Relaxed structures: CrRu on amorphous HfSiO4

The learned potential PET-MAD made the oxide and the electrode by melting and quenching. DFT then relaxed the atoms toward forces of 0.1 eV/Å.

A periodic stack of oxide and electrode (Cr48Hf19O76Ru47Si19), relaxed in r2SCAN:
209
Lattice="10.5 0 0 0 10.5 0 0 0 27.6248" pbc="T T T"
Hf 8.17 6.074 0.075
O 1.218 9.919 0.203
O 9.962 2.75 0.31
O 4.189 8.359 0.382
O 6.714 4.79 0.468
Si 5.477 3.825 0.843
O 4.008 4.651 1.027
O 9.253 10.47 1.266
Hf 0.684 6.795 1.508
O 7.341 7.352 1.564
O 2.776 6.631 1.759
Hf 7.609 9.315 1.786
Si 1.518 9.948 1.807
O 9.477 5.76 1.855
Si 4.425 8.976 1.918
O 5.767 9.905 1.892
Hf 9.682 1.804 1.96
O 1.377 4.608 2.185
Si 2.93 5.074 2.243
O 3.064 9.802 2.219
O 5.702 3.204 2.305
O 0.633 8.714 2.396
O 1.017 0.848 2.513
O 7.86 1.826 2.773
O 4.718 7.823 2.999
Si 6.909 3.003 3.384
O 7.798 4.39 3.451
Hf 7.588 6.465 3.535
O 8.489 8.538 3.539
O 0.798 6.663 3.627
O 10.316 2.749 3.666
O 3.574 4.779 3.686
Hf 10.323 4.834 3.72
Hf 1.335 1.614 4.501
Hf 10.231 8.163 4.532
O 9.175 6.235 4.68
O 3.235 1.91 4.776
O 6.216 2.66 4.813
O 6.288 6.692 4.902
O 1.32 4.317 5.04
Hf 4.545 7.618 4.997
O 4.044 9.554 5.007
Si 2.79 4.99 5.14
O 0.724 10.133 5.077
O 2.936 6.556 5.435
Hf 4.685 2.382 6.006
O 3.666 4.175 6.264
O 0.95 1.659 6.48
O 9.779 8.027 6.473
Si 3.968 9.793 6.609
Si 0.872 10.489 6.823
O 4.857 0.617 6.97
O 4.643 8.353 7.042
O 2.435 10.005 7.087
Ru 9.609 9.534 7.884
Cr 1.186 2.83 8.02
Cr 2.969 4.072 8.088
Cr 9.427 7.003 8.102
Ru 7.728 0.539 8.664
Ru 5.05 7.514 8.899
Ru 5.156 1.211 9.141
Ru 1.051 5.384 9.062
Ru 9.954 1.431 9.435
Cr 2.374 1.927 9.434
Cr 4.679 3.337 9.412
Ru 8.784 4.903 9.418
Cr 7.552 2.794 9.497
Cr 3.661 5.771 9.517
Cr 0.144 7.627 9.545
Ru 6.105 5.209 9.599
Ru 0.784 9.923 9.953
Cr 0.184 3.508 10.104
Cr 8.673 9.18 10.129
Ru 3.262 10.093 10.056
Ru 6.154 9.358 10.155
Cr 7.894 7.164 10.297
Cr 3.333 7.71 10.661
Ru 2.655 3.918 10.886
Ru 7.877 0.741 11.23
Cr 1.67 6.284 11.223
Ru 6.174 2.715 11.384
Cr 9.655 5.792 11.406
Cr 8.885 2.916 11.592
Ru 3.879 1.569 11.664
Ru 1.181 1.684 11.666
Cr 4.767 4.919 11.671
Ru 5.736 7.137 11.664
Cr 9.966 8.052 11.754
Ru 7.372 4.984 11.917
Cr 4.604 9.503 11.875
Cr 9.999 0.081 12.026
Ru 1.753 8.958 12.242
Cr 7.553 9.025 12.322
Ru 0.681 4.197 12.459
Cr 6.027 0.632 12.711
Cr 3.495 7.09 12.923
Cr 2.943 5.069 13.329
Cr 0.835 6.847 13.389
Ru 7.806 6.943 13.547
Cr 2.442 2.633 13.597
Ru 4.858 3.088 13.666
Cr 9.152 4.856 13.653
Cr 3.578 0.294 13.75
Cr 8.525 0.842 13.815
Cr 10.193 2.367 13.839
Ru 5.427 8.613 13.92
Ru 7.494 3.01 13.971
Ru 9.748 8.961 13.981
Ru 1.167 0.411 14.051
Ru 5.564 5.573 14.052
Ru 2.732 8.623 14.622
Cr 0.912 4.535 14.851
Cr 5.834 0.758 14.971
Ru 7.532 9.419 14.998
Cr 7.627 5.173 15.443
Ru 9.895 6.533 15.351
Cr 3.684 1.795 15.479
Ru 3.4 4.331 15.584
Cr 4.327 6.926 15.59
Cr 1.871 6.385 15.696
Cr 0.693 8.763 15.809
Cr 1.28 2.363 15.96
Ru 9.394 3.405 15.994
Cr 6.582 7.284 16.011
Ru 10.043 0.457 16.074
Ru 5.821 3.33 16.126
Ru 7.64 1.406 16.273
Ru 4.505 9.607 16.252
Ru 2.199 0.253 16.695
Ru 8.93 8.454 16.974
Cr 5.623 5.465 17.141
Ru 1.014 4.49 17.329
Cr 2.517 8.143 17.292
Cr 6.805 9.803 17.367
Ru 8.491 5.795 17.474
Cr 0.577 6.832 17.531
Cr 5.061 1.101 17.636
Cr 7.681 3.573 17.641
Ru 3.257 2.844 17.739
Ru 3.321 5.895 17.719
Cr 4.985 7.907 18.027
Ru 10.054 1.956 18.112
Cr 0.471 9.756 18.083
Cr 8.797 10.357 18.53
Ru 7.115 7.68 18.573
Cr 1.653 1.622 18.712
Ru 3.341 9.842 18.7
Ru 7.277 1.565 18.808
Ru 5.697 10.027 19.354
O 9.871 9.499 20.013
Hf 3.424 5.397 20.351
O 7.932 7.467 20.534
O 5.124 6.237 20.708
O 1.69 1.552 20.784
O 3.46 3.533 21.002
Si 9.184 8.374 21.033
Hf 10.325 0.802 21.196
O 2.031 6.106 21.525
O 7.663 4.504 21.635
O 10.356 7.489 21.645
Si 2.922 2.197 21.695
O 9.399 2.402 21.744
O 4.123 1.121 21.901
Hf 6.702 6.198 21.863
O 10.265 4.856 22.067
O 8.678 9.525 22.139
Si 9.008 3.878 22.27
Si 0.629 6.214 22.289
O 6.14 9.45 22.803
O 0.442 0.124 22.992
O 7.775 7.342 23.147
O 2.346 2.434 23.207
Si 7.613 8.916 23.239
Hf 5.354 0.649 23.323
O 6.889 1.809 23.409
O 5.499 5.996 23.441
O 8.633 3.743 23.895
O 0.761 6.442 23.891
O 3.403 4.597 24.145
Si 7.282 2.954 24.489
Si 2.403 3.382 24.521
Si 0.764 10.329 24.534
Si 4.906 5.082 24.588
O 5.943 3.817 24.74
O 7.861 9.381 24.788
O 2.354 10.256 24.81
O 0.901 3.726 24.95
O 4.82 0.97 25.218
O 0.147 8.894 25.224
O 10.426 0.801 25.622
O 5.434 8.928 25.699
Hf 0.593 6.902 25.761
O 7.951 2.48 25.872
O 3.031 2.726 25.874
Hf 9.799 3.264 26.025
O 2.537 7.761 26.013
Si 6.989 8.688 26.008
O 4.693 5.719 26.068
Hf 3.611 9.554 26.201
O 7.346 7.146 26.281
O 9.514 5.248 26.387
Si 4.205 1.824 26.486
Hf 9.874 9.808 26.98
O 5.239 2.723 27.332
O 1.512 5.938 27.326
Hf 3.466 6.542 27.335
O 7.714 9.469 27.28
O 3.658 0.622 27.403
O 9.992 7.71 27.51

A periodic stack of oxide and electrode (Cr48Hf19O76Ru47Si19), relaxed in r2SCAN:
209
Lattice="10.5 0 0 0 10.5 0 0 0 26.2519" pbc="T T T"
Si 6.519 6.97 0.148
O 5.356 4.041 0.172
O 7.393 5.584 0.211
Si 6.981 4.007 0.323
Si 3.766 4.395 0.296
O 3.363 8.649 0.269
O 3.287 5.963 0.444
Si 2.922 10.213 0.356
O 7.407 8.244 0.592
Si 10.378 0.048 1.013
O 6.729 0.549 0.978
O 0.043 6.222 0.984
O 3.989 0.622 1.163
Si 3.766 7.337 1.194
O 5.36 7.053 1.306
O 1.543 10.482 1.288
O 7.633 3.453 1.69
O 3.356 3.72 1.72
O 9.631 9.347 1.766
O 10.101 1.379 1.88
Si 5.388 0.701 1.969
Hf 7.704 9.419 2.146
O 0.496 3.516 2.469
O 3.103 7.649 2.613
Hf 0.345 5.461 2.775
O 5.591 9.762 2.764
O 5.297 1.871 3.038
Hf 9 2.859 2.964
Hf 1.367 1.51 3.115
Si 3.299 4.091 3.28
O 8.012 0.737 3.38
O 2.29 5.32 3.536
O 9.29 4.739 3.897
O 7.448 8.333 3.872
O 2.811 2.683 3.978
O 4.651 4.342 4.132
O 0.609 7.075 4.077
O 1.766 0.121 4.33
O 10.355 1.904 4.421
O 4.994 7.113 4.544
Hf 2.848 7.228 4.566
Hf 5.469 9.074 4.67
O 7.78 2.841 4.776
Si 7.564 1.199 4.865
Hf 4.757 2.325 4.99
O 6.079 0.661 5.244
O 3.619 9.083 5.193
Si 7.792 7.742 5.368
O 7.437 6.161 5.499
Si 0.129 7.383 5.597
O 9.275 8.246 5.702
Hf 5.296 5.529 5.921
O 8.593 0.746 6.024
Si 9.996 1.558 5.967
Hf 8.688 4.542 6.053
O 3.302 5.952 6.094
O 1.451 8.156 6.108
O 3.566 1.254 6.172
O 5.646 3.566 6.289
O 10.217 5.947 6.267
O 6.691 8.557 6.269
Hf 2.279 10.175 6.277
O 9.964 3.037 6.633
O 0.557 0.622 6.681
Ru 3.39 6.153 8.145
Ru 6.62 4.085 8.231
Cr 6.144 8.355 8.169
Ru 3.801 1.135 8.251
Ru 10.313 6.024 8.364
Cr 10.357 3.501 8.538
Ru 0.806 0.965 8.716
Cr 5.541 6.306 8.799
Cr 6.226 1.655 9.082
Cr 8.621 4.534 9.302
Cr 5.113 9.956 9.312
Ru 7.693 9.748 9.429
Ru 8.784 1.745 9.498
Cr 2.237 2.617 9.528
Ru 4.385 3.838 9.589
Ru 1.772 4.927 9.571
Cr 2.535 10.206 9.744
Ru 8.331 7.297 9.822
Cr 0.962 7.778 9.842
Ru 3.523 8.03 9.796
Ru 10.292 9.698 10.355
Cr 6.821 2.946 10.692
Ru 4.256 1.593 10.809
Ru 6.661 5.368 10.799
Ru 6.032 8.058 10.814
Cr 10.481 3.359 10.948
Cr 4.205 5.81 10.932
Ru 10.081 5.841 10.907
Ru 6.706 0.542 11.367
Ru 1.359 1.095 11.376
Cr 1.955 6.555 11.472
Cr 8.961 1.603 11.732
Cr 2.345 3.576 11.698
Cr 8.328 9.143 11.759
Cr 4.172 9.86 11.773
Cr 1.939 9.133 12.011
Cr 4.87 3.584 12.142
Cr 8.675 4.227 12.171
Cr 7.904 6.928 12.263
Ru 4.086 7.663 12.543
Ru 10.446 7.697 12.605
Ru 10.243 10.355 12.936
Cr 2.982 1.559 13.059
Cr 6.861 2.829 13.086
Ru 0.714 5.098 13.135
Cr 6.207 8.885 13.169
Ru 3.422 5.22 13.307
Ru 5.246 0.975 13.42
Ru 0.279 2.513 13.385
Ru 6.004 5.668 13.487
Ru 7.81 0.363 13.802
Cr 2.076 7.209 13.874
Ru 8.793 5.653 14.181
Ru 3.389 9.643 14.214
Cr 2.351 3.311 14.372
Cr 8.795 8.506 14.418
Cr 0.912 9.184 14.605
Cr 1.545 0.913 14.683
Ru 8.78 3.017 14.675
Ru 4.807 3.499 14.723
Cr 6.92 7.376 14.956
Cr 4.415 7.491 15.021
Cr 0.174 6.782 15.257
Ru 5.846 9.751 15.399
Cr 9.638 0.377 15.456
Cr 6.591 1.76 15.498
Cr 0.488 4.428 15.465
Cr 7.062 4.503 15.498
Cr 3.931 1.19 15.716
Ru 2.917 5.525 15.913
Cr 2.236 8.058 16.167
Ru 0.111 2.31 16.471
Cr 5.343 5.661 16.463
Cr 7.952 9.629 16.497
Cr 8.422 6.815 16.609
Ru 2.566 3.056 16.725
Cr 9.21 4.62 16.775
Ru 1.609 0.126 16.925
Cr 10.309 8.758 16.853
Cr 3.891 9.581 16.893
Ru 7.975 2.295 17.214
Cr 5.278 3.034 17.21
Ru 6.057 7.867 17.313
Ru 0.867 6.396 17.429
Cr 5.942 0.556 17.673
Cr 3.74 7.022 17.795
Ru 9.6 0.309 17.953
Ru 6.85 4.763 17.989
Ru 3.765 1.295 18.241
Ru 3.918 4.78 18.326
Ru 8.876 7.945 18.418
Ru 2.075 8.638 18.48
Cr 6.257 2.299 18.969
Hf 0.776 2.622 19.028
Ru 4.664 9.204 18.977
Ru 7.26 9.774 18.953
O 10.123 4.21 19.459
O 10.169 1.189 19.904
O 9.627 6.783 19.978
O 2.399 2.204 20.139
O 7.588 5.056 20.166
Si 9.187 5.172 20.314
O 4.095 4.063 20.729
O 7.909 0.528 21.011
O 6.259 2.567 20.97
Si 9.405 1.184 21.334
Hf 5.928 4.681 21.325
Si 3.02 3.032 21.401
Si 10.097 7.068 21.55
O 1.153 7.373 21.685
Si 6.655 1.224 21.818
O 9.256 2.719 21.858
O 9.651 5.485 21.896
O 5.483 0.154 21.991
O 1.892 3.938 22.146
O 9.205 8.201 22.238
O 10.091 0.277 22.446
O 4.95 6.057 22.476
O 3.568 2.022 22.568
O 6.739 7.914 22.777
O 2.152 9.887 22.837
O 7.103 4.514 22.907
Hf 3.975 0.209 23.304
O 7.282 1.724 23.271
Hf 2.127 7.875 23.322
Si 5.396 7.287 23.411
O 4.148 8.37 23.426
Si 8.144 8.294 23.484
Hf 8.575 3.531 23.562
Hf 1.451 3.966 24.048
Hf 0.654 0.22 24.08
O 0.558 2.206 24.166
O 7.947 9.723 24.203
O 1.613 6.107 24.262
O 10.014 4.672 24.563
O 8.667 7.207 24.558
O 0.71 8.476 24.606
O 5.298 0.435 24.802
O 5.732 6.991 24.982
O 2.585 0.275 25.144
Hf 7.121 0.765 25.096
O 2.936 3.754 25.344
Hf 10.39 6.595 25.304
O 7.598 2.98 25.419
O 9.937 0.232 25.752

A periodic stack of oxide and electrode (Cr48Hf19O76Ru47Si19), relaxed in r2SCAN:
209
Lattice="10.5 0 0 0 10.5 0 0 0 26.5317" pbc="T T T"
O 6.331 1.19 0.132
Si 9.407 6.703 0.074
Hf 5.843 3.279 0.212
O 4.112 0.149 0.345
Si 4.072 5.616 0.349
O 9.032 8.3 0.324
O 9.25 0.707 0.44
O 5.352 6.586 0.642
O 6.246 9.144 0.632
O 2.002 8.671 0.686
Si 5.589 0.081 1.081
Hf 2.267 0.338 1.238
O 4.093 4.109 1.17
O 2.835 6.09 1.517
Si 5.809 7.819 1.547
O 9.114 6.07 1.558
O 6.637 3.854 2.022
O 0.518 4.05 1.959
Si 9.406 0.848 2.056
O 2.627 1.949 2.339
O 0.493 0.518 2.423
Hf 2.387 3.956 2.374
O 4.545 8.344 2.387
O 7.04 7.509 2.498
O 5.611 0.398 2.625
O 8.994 2.29 2.628
Hf 8.849 8.147 2.623
O 8.582 10.076 2.625
Hf 9.183 4.277 2.737
Hf 2.586 7.742 2.713
O 2.75 9.817 3.001
O 0.581 7.926 3.209
Si 6.09 4.23 3.529
O 5.204 5.63 3.501
Hf 4.949 9.896 4.212
Hf 1.693 0.636 4.282
O 5.263 3.093 4.319
O 2.496 4.348 4.272
O 7.504 4.611 4.292
O 10.105 5.048 4.301
O 3.246 7.085 4.442
O 9.03 8.152 4.6
Si 4.817 6.68 4.712
O 5.549 8.113 4.836
Si 0.123 8.257 4.803
O 3.558 0.646 5.075
O 1.119 2.307 5.111
O 0.765 9.674 5.214
O 6.107 0.336 5.509
Si 1.98 3.584 5.598
Si 10.4 5.616 5.768
O 0.623 7.066 5.768
O 5.306 5.849 6.045
Hf 5.04 1.993 6.065
Hf 7.079 4.904 6.449
O 6.784 2.982 6.512
O 3.242 3.121 6.516
O 0.987 4.587 6.477
O 8.985 5.73 6.578
Ru 6.832 0.179 7.539
Ru 3.143 8.911 7.643
Ru 5.234 6.678 8.043
Cr 8.54 6.592 8.333
Cr 5.492 9.184 8.381
Cr 3.237 2.808 8.456
Ru 7.059 2.83 8.546
Ru 1.389 4.787 8.689
Ru 0.604 10.271 8.717
Cr 3.241 0.308 8.781
Cr 8.914 0.894 8.948
Cr 3.506 5.494 8.949
Cr 5.265 1.147 9.031
Cr 9.08 4.138 9.151
Cr 7.038 5.439 9.225
Ru 1.137 2.204 9.53
Cr 1.495 8.308 9.465
Cr 5.026 3.494 9.656
Ru 10.395 6.613 9.68
Cr 9.166 8.659 9.744
Ru 3.799 7.962 9.897
Ru 6.671 7.852 10.025
Ru 7.363 10.379 10.365
Cr 8.904 2.488 10.518
Cr 4.793 5.768 10.685
Cr 4.907 10.024 10.696
Cr 2.675 3.877 10.835
Ru 2.082 10.426 10.89
Cr 3.535 1.818 10.973
Ru 0.237 4.302 10.959
Cr 8.454 5.978 10.989
Ru 9.953 0.282 11.117
Ru 2.213 6.261 11.124
Ru 7.096 3.934 11.225
Cr 5.821 1.662 11.459
Ru 0.462 8.462 11.714
Cr 0.883 2.116 11.993
Ru 8.379 8.366 12.006
Cr 5.292 8.282 12.156
Cr 2.974 8.49 12.202
Ru 4.764 3.787 12.37
Ru 6.533 6.327 12.441
Cr 10.422 6.251 12.465
Ru 7.995 1.678 12.63
Ru 3.926 0.127 13.012
Cr 6.36 10.154 13.038
Cr 9.385 3.79 13.055
Ru 3.929 6.116 13.115
Ru 1.608 4.501 13.224
Cr 1.22 0.107 13.294
Cr 2.909 2.418 13.297
Cr 9.225 10.246 13.515
Cr 1.688 7.102 13.623
Cr 7.001 4.108 13.731
Ru 8.586 6.105 13.854
Ru 5.662 1.887 14.176
Cr 10.253 8.286 14.291
Ru 7.278 8.473 14.329
Cr 4.837 8.087 14.438
Ru 0.273 2.386 14.605
Ru 4.457 4.165 14.88
Ru 2.544 9.055 14.867
Cr 8.318 2.076 14.958
Cr 2.835 1.212 15.094
Ru 6.214 6.092 15.15
Cr 0.463 5.497 15.236
Cr 0.519 0.067 15.448
Cr 4.958 10.185 15.409
Ru 2.978 6.329 15.5
Cr 8.758 4.353 15.608
Ru 2.207 3.641 15.758
Cr 9.016 7.133 15.933
Ru 8.831 9.77 16.005
Cr 6.44 3.599 16.124
Ru 0.942 7.757 16.476
Ru 6.866 1.248 16.606
Ru 4.302 2.007 16.766
Cr 6.598 8.49 16.788
Cr 3.869 8.058 16.945
Cr 10.494 3.61 16.986
Cr 2.69 10.35 16.999
Ru 9.595 1.438 17.128
Ru 4.76 5.729 17.327
Cr 1.443 1.898 17.534
Ru 7.291 5.88 17.464
Ru 1.848 5.41 17.57
Ru 9.822 5.679 17.715
Ru 8.09 3.449 17.83
Ru 5.051 10.15 17.766
Ru 0.194 9.713 17.856
Cr 3.729 3.979 17.982
Ru 8.67 8.014 18.043
Ru 7.824 10.282 18.342
Cr 2.528 8.789 18.424
Cr 5.924 7.649 18.463
Si 3.63 1.537 19.023
O 1.996 1.749 19.499
O 4.172 3.133 19.672
O 3.378 8.688 20.206
O 4.257 0.824 20.458
O 1.915 6.379 20.8
O 4.601 6.416 21.038
Si 3.234 7.279 20.969
O 6.975 2.613 21.2
O 10.008 1.736 21.263
Hf 5.046 2.578 21.422
Hf 1.406 2.026 21.46
O 1.14 3.992 21.603
Hf 4.048 9.941 21.945
Si 1.236 5.505 22.011
O 1.974 0.04 22.096
O 7.943 10.385 22.14
O 5.748 8.859 22.215
Hf 8.382 1.804 22.264
O 6.968 5.934 22.251
Si 5.399 5.922 22.377
O 10.373 6.156 22.524
O 3.07 7.986 22.48
O 3.213 2.576 22.592
O 5.005 4.34 22.57
O 5.309 0.965 22.801
Si 7.173 9.204 22.909
O 2.362 5.636 23.313
Hf 8.601 6.052 23.347
O 8.17 8.01 23.324
O 8.649 3.791 23.47
O 0.863 1.753 23.7
O 4.712 6.635 23.705
Si 3.117 7.038 23.88
Hf 1.513 10.288 24.01
Hf 3.643 3.825 24.11
O 3.587 10.06 24.119
O 8.338 1.475 24.424
O 6.825 9.795 24.48
O 1.919 8.107 24.567
O 10.213 9.708 24.56
Hf 5.182 0.525 24.755
Si 8.647 3.018 24.912
O 4.748 2.414 25.059
Si 0.982 2.405 25.196
O 2.101 3.534 25.319
O 8.684 6.079 25.333
O 4.814 4.778 25.597
Hf 8.638 10.003 25.584
O 10.088 3.05 25.664
O 3.116 6.554 25.695
O 1.524 1.005 25.942
O 7.536 3.618 25.89
Si 1.8 7.517 26.119
O 0.514 6.619 26.329

A periodic stack of oxide and electrode (Cr48Hf19O76Ru47Si19), relaxed in r2SCAN:
209
Lattice="10.5 0 0 0 10.5 0 0 0 27.0892" pbc="T T T"
O 9.324 3.905 0.029
O 5.418 8.019 0.339
Si 8.867 9.137 0.301
O 8.598 0.252 0.504
O 1.897 3.396 0.466
Hf 7.541 4.533 0.641
O 1.169 0.624 0.97
O 4.262 2.109 1.008
Hf 0.169 4.682 1.156
O 2.577 8.283 1.281
O 7.121 2.494 1.452
Si 7.593 0.913 1.579
O 8.652 8.248 1.633
O 6.241 0.045 1.69
Hf 4.729 9.287 1.664
Hf 2.173 1.984 1.934
O 5.833 4.83 1.933
O 8.836 5.384 1.982
O 0.422 3.091 2.531
O 0.636 6.654 2.488
O 3.346 0.134 2.644
Si 2.035 7.52 2.639
Hf 5.294 2.912 2.663
O 8.499 0.828 2.98
O 3.247 6.544 3.086
O 3.298 3.244 3.248
Hf 9.084 7.047 3.152
O 5.394 8.279 3.239
Hf 5.189 6.133 3.492
O 1.73 8.812 3.664
O 7.209 6.639 3.872
O 5.43 1.549 3.985
Si 2.485 10.248 3.974
O 1.632 1.194 4.069
Hf 9.923 2.446 4.214
O 8.76 8.809 4.215
O 8.188 3.337 4.377
O 5.638 4.193 4.418
Si 8.521 10.401 4.355
O 7.022 10.319 4.971
Hf 2.558 3.121 5.136
Hf 6.618 8.286 5.058
O 9.594 0.733 5.196
O 9.622 6.102 5.181
Si 6.912 3.675 5.331
O 3.449 9.994 5.27
O 0.543 3.532 5.403
O 4.953 6.993 5.384
O 2.661 4.975 5.744
Hf 5.262 0.732 5.821
O 3.868 2.194 6.24
O 7.285 4.963 6.237
O 6.614 2.368 6.264
Si 8.448 6.073 6.349
O 1.662 7.421 6.297
Hf 0.815 5.589 6.49
O 7.836 7.558 6.511
Hf 3.598 8.086 6.468
O 5.526 9.232 6.609
O 9.333 5.598 7.645
Ru 3.335 4.987 7.742
Cr 6.893 1.496 8.021
Cr 4.346 2.651 8.071
Ru 8.808 8.845 8.216
Ru 0.613 0.713 8.337
Cr 6.531 9.721 8.253
Ru 1.301 7.725 8.398
Ru 9.363 2.723 8.792
Ru 5.633 5.01 8.767
Ru 1.281 3.585 8.873
Ru 3.857 7.196 8.871
Ru 2.791 9.781 8.98
Cr 4.779 0.646 9.192
Cr 2.649 1.801 9.173
Cr 8.655 0.509 9.338
Cr 8.304 4.696 9.293
Cr 9.556 6.882 9.251
Cr 1.822 5.74 9.457
Cr 6.472 2.835 9.605
Ru 6.849 7.007 9.647
Ru 5.212 8.983 10.022
Ru 0.139 9.399 10.044
Cr 3.846 4.066 10.097
Cr 0.412 1.519 10.497
Cr 6.812 0.59 10.633
Cr 8.29 8.82 10.703
Cr 4.468 2.099 10.914
Ru 10.254 4.445 10.858
Cr 4.605 6.274 10.927
Ru 2.452 8.1 10.995
Cr 2.56 0.214 11.122
Cr 8.549 2.594 11.12
Cr 6.399 4.662 11.116
Cr 0.223 7 11.143
Cr 8.368 6.105 11.302
Cr 2.084 2.966 11.46
Ru 2.238 5.462 11.779
Ru 9.118 0.439 11.931
Ru 6.25 8.066 12.102
Cr 4.888 10.389 12.081
Ru 6.404 2.317 12.331
Ru 0.367 9.028 12.597
Ru 4.415 4.098 12.718
Ru 10.423 2.757 12.908
Ru 8.199 4.231 12.913
Cr 1.074 0.772 13.119
Cr 6.317 5.859 13.054
Ru 4.072 6.932 13.138
Ru 8.65 7.668 13.058
Cr 7.207 10.058 13.143
Ru 3.311 1.645 13.23
Cr 3.003 9.455 13.224
Ru 10.463 5.567 13.337
Cr 1.724 7.365 13.544
Ru 2.062 3.932 13.971
Ru 8.245 1.844 14.136
Cr 9.224 9.834 14.308
Ru 5.65 1.075 14.421
Ru 5.275 9.005 14.433
Ru 6.24 3.954 14.724
Cr 3.88 5.306 14.94
Cr 10.263 7.633 14.925
Ru 8.262 5.806 14.982
Cr 9.949 3.798 15.095
Cr 1.466 1.933 15.211
Ru 1.162 9.763 15.174
Cr 3.431 0.221 15.332
Cr 5.743 6.685 15.265
Cr 3.106 7.935 15.349
Cr 7.677 8.092 15.454
Ru 3.963 2.739 15.569
Ru 1.434 5.936 15.551
Cr 9.777 1.172 15.712
Cr 7.305 10.295 15.785
Cr 6.944 2.109 16.236
Cr 2.068 3.888 16.689
Cr 9.734 5.934 16.852
Ru 9.534 9.236 16.877
Ru 8.144 3.96 17.038
Cr 5.449 4.464 16.972
Ru 5.461 8.512 16.98
Ru 5.185 0.619 17.06
Ru 3.894 6.316 17.102
Cr 1.07 7.929 17.149
Cr 0.961 0.544 17.297
Ru 0.062 2.99 17.262
Ru 2.95 9.363 17.262
Ru 7.04 6.34 17.356
Cr 2.882 1.649 17.486
Ru 8.411 1.156 17.696
Ru 1.065 5.84 18.097
Cr 7.361 9.284 18.221
Ru 5.924 2.778 18.297
Ru 3.522 3.753 18.401
Cr 8.59 7.55 18.381
O 0.53 5.123 20.072
O 7.292 9.921 20.131
O 8.821 6.952 20.241
O 3.022 3.983 20.485
O 8.53 4.284 20.462
Si 9.522 5.528 20.632
O 5.279 1.016 21.01
Si 1.791 4.844 21.101
Si 6.828 0.601 21.157
O 7.811 1.891 21.217
O 6.019 3.841 21.169
Hf 7.672 8.302 21.401
Hf 4.444 2.775 21.454
Si 7.572 3.478 21.476
O 2.256 6.297 21.59
O 9.829 5.691 22.186
O 6.076 7.491 22.206
O 1.2 3.953 22.317
O 2.158 8.792 22.446
O 7.134 10.226 22.55
O 2.46 1.769 22.807
O 9.023 8.054 22.85
Si 2.24 7.249 22.893
O 7.913 3.874 23.018
O 3.677 3.905 23.199
O 5.589 2.163 23.408
Si 2.155 3.268 23.411
Si 9.778 6.726 23.408
Hf 2.61 10.373 23.495
O 3.722 6.977 23.588
Si 5.354 6.99 23.577
O 5.989 5.452 23.846
O 0.874 6.935 23.797
O 4.468 10.018 23.865
Hf 6.073 0.441 24.192
Si 7.537 4.848 24.262
O 8.731 5.941 24.446
Hf 4.932 3.639 24.834
O 5.918 7.807 24.846
O 1.604 3.578 24.881
O 1.732 10.098 25.115
O 3.851 2.065 25.506
O 6.943 3.903 25.485
O 3.715 4.721 25.952
O 6.002 0.96 26.126
Si 2.159 4.358 26.244
O 7.754 8.725 26.267
Si 6.545 7.64 26.363
Si 4.49 1.21 26.729
O 1.194 5.559 26.726
O 7.112 6.178 26.707
O 10.355 8.871 26.861
Hf 1.663 9.597 27.035
O 3.771 10.299 27.042
